Relaxed structures: Pnma YScO3(001) on P-43m Cu3VSe4(110)

1 cell of YScO3(001) on 1 of Cu3VSe4(110), with [100] along [001]; the film is strained by −0.6% and −2.9% in the plane and +1.5% along its normal. The learned potential PET-MAD placed the film on the substrate, for up to three pairs of terminations. DFT then relaxed up to 6 Å on each side of the interface, with the rest of the substrate held and the rest of the film rigid, and the same atoms of each slab alone.

The interface (18 Cu, 42 O, 14 Sc, 24 Se, 6 V and 14 Y atoms), relaxed in r2SCAN+rVV10:
118
Lattice="5.5464 0 0 0 7.8438 0 0 0 57.6" pbc="T T F"
Se 4.11 0.018 7.187
Cu 3.091 2.006 7.649
Se 1.463 5.954 9.045
Cu 5.542 0.001 9.095
V 2.76 7.822 9.123
Se 1.378 1.976 9.171
Se 4.127 7.818 11.031
Cu 2.793 1.952 11.091
Se 4.128 3.928 11.126
Cu 2.732 5.874 11.06
Se 1.415 2.002 13.042
Cu 0 3.922 13.042
V 2.773 3.922 13.042
Se 1.415 5.842 13.042
Se 4.131 0 15.043
Cu 2.773 1.961 15.003
Se 4.131 3.922 14.962
Cu 2.773 5.883 15.003
Cu 0 0 16.964
V 2.773 0 16.964
Se 1.415 1.92 16.964
Se 1.415 5.923 16.964
Se 4.131 0 18.884
Cu 2.773 1.961 18.925
Cu 2.773 5.883 18.925
Se 4.131 3.922 18.965
Se 1.415 2.002 20.886
Cu 0 3.922 20.886
V 2.773 3.922 20.886
Se 1.415 5.842 20.886
Cu 2.773 1.961 22.847
Se 4.131 3.922 22.806
Cu 2.773 5.883 22.847
Se 4.131 0 22.887
Cu 0 0 24.808
V 2.773 0 24.808
Se 1.415 1.92 24.808
Se 1.415 5.923 24.808
Se 4.132 0.001 26.724
Cu 2.836 5.852 26.709
Cu 2.73 1.939 26.803
Se 4.147 3.871 26.786
Se 1.364 5.833 28.584
Cu 0.015 3.872 28.708
V 2.782 3.941 28.693
Se 1.523 2.037 28.852
Se 4.119 4.085 30.645
Cu 2.258 5.556 30.685
O 1.498 6.179 32.29
O 1.449 2.676 32.385
O 3.233 0.527 32.584
Sc 3.327 2.468 33.091
Y 0.994 0.579 33.17
Y 0.46 4.396 33.156
Sc 3.384 6.473 33.212
O 3.768 4.464 33.74
O 5.091 1.985 34.246
O 5.122 6.958 34.229
O 2.398 2.016 34.865
O 2.399 6.919 34.873
O 1.001 4.459 35.235
Y 3.8 0.568 35.771
Sc 0.685 2.476 35.908
Sc 0.677 6.433 35.913
Y 3.158 4.439 35.97
O 0.394 0.533 36.606
O 4.543 3.024 36.962
O 4.547 5.864 36.96
O 1.77 3.016 37.584
O 1.77 5.893 37.585
O 3.172 0.533 37.932
Y 0.378 4.454 38.55
Sc 3.474 2.493 38.639
Sc 3.475 6.416 38.64
Y 1.025 0.533 38.73
O 3.776 4.455 39.346
O 5.179 1.97 39.695
O 5.178 6.939 39.695
O 2.405 1.97 40.333
O 2.405 6.94 40.333
O 1.003 4.455 40.681
Y 3.798 0.533 41.298
Sc 0.701 2.492 41.389
Sc 0.701 6.417 41.389
Y 3.151 4.455 41.478
O 0.399 0.533 42.096
O 4.544 3.017 42.444
O 4.542 5.893 42.443
O 1.77 3.016 43.082
O 1.77 5.893 43.083
O 3.172 0.533 43.43
Y 0.378 4.454 44.048
Sc 3.474 2.493 44.137
Sc 3.475 6.416 44.138
Y 1.025 0.533 44.228
O 3.776 4.455 44.844
O 5.179 1.97 45.193
O 5.178 6.939 45.193
O 2.409 1.931 45.808
O 2.409 6.982 45.808
O 1.018 4.454 46.159
Y 3.803 0.536 46.796
Sc 0.741 2.513 46.871
Sc 0.743 6.394 46.87
Y 3.164 4.45 47.018
O 0.396 0.531 47.552
O 4.548 2.939 47.89
O 4.559 5.95 47.897
O 1.891 3.03 48.493
O 1.898 5.876 48.49
O 3.14 0.532 49.382
Y 0.885 0.536 49.648
Sc 3.666 2.555 49.645
Y 0.503 4.458 49.627
Sc 3.667 6.354 49.641
O 3.695 4.455 50.231
O 5.538 2.337 50.429
O 5.541 6.573 50.426

The strained slab of Pnma YScO3(001) alone (42 O, 14 Sc and 14 Y atoms), relaxed in r2SCAN+rVV10:
70
Lattice="5.5464 0 0 0 7.8438 0 0 0 32" pbc="T T F"
O 1.421 2.666 6.963
O 1.423 6.261 6.964
O 3.244 0.54 7.17
Y 0.919 0.543 7.749
Y 0.514 4.464 7.732
Sc 3.289 2.441 7.756
Sc 3.29 6.482 7.755
O 3.805 4.462 8.028
O 5.056 1.966 8.886
O 5.061 6.959 8.884
O 2.396 2.037 9.498
O 2.406 6.872 9.505
O 1.007 4.461 9.827
Y 3.791 0.539 10.376
Sc 0.663 2.482 10.517
Sc 0.664 6.444 10.516
Y 3.141 4.466 10.593
O 0.388 0.54 11.222
O 4.54 3.064 11.574
O 4.541 5.864 11.574
O 1.769 3.025 12.195
O 1.769 5.901 12.196
O 3.171 0.541 12.543
Y 0.377 4.463 13.161
Y 1.024 0.541 13.341
Sc 3.473 2.501 13.25
Sc 3.474 6.424 13.251
O 3.775 4.463 13.957
O 5.178 1.978 14.306
O 5.177 6.947 14.306
O 2.404 1.978 14.944
O 2.404 6.948 14.944
O 1.002 4.463 15.293
Y 3.796 0.541 15.909
Sc 0.7 2.5 16
Sc 0.7 6.425 16
Y 3.15 4.463 16.089
O 0.398 0.541 16.707
O 4.543 3.025 17.055
O 4.541 5.901 17.054
O 1.769 3.025 17.693
O 1.769 5.901 17.694
O 3.171 0.541 18.041
Sc 3.473 2.501 18.748
Y 0.377 4.463 18.659
Sc 3.474 6.424 18.748
Y 1.024 0.541 18.839
O 3.775 4.463 19.455
O 5.178 1.978 19.804
O 5.177 6.947 19.804
O 2.408 1.939 20.419
O 2.408 6.99 20.419
O 1.017 4.463 20.77
Y 3.802 0.544 21.407
Sc 0.74 2.521 21.482
Sc 0.742 6.402 21.481
Y 3.163 4.459 21.629
O 0.394 0.54 22.163
O 4.547 2.947 22.501
O 4.558 5.958 22.508
O 1.89 3.038 23.104
O 1.897 5.884 23.101
O 3.139 0.541 23.993
Y 0.502 4.466 24.238
Y 0.884 0.544 24.259
Sc 3.665 2.563 24.256
Sc 3.666 6.362 24.252
O 3.694 4.463 24.842
O 5.537 2.346 25.041
O 5.54 6.581 25.037
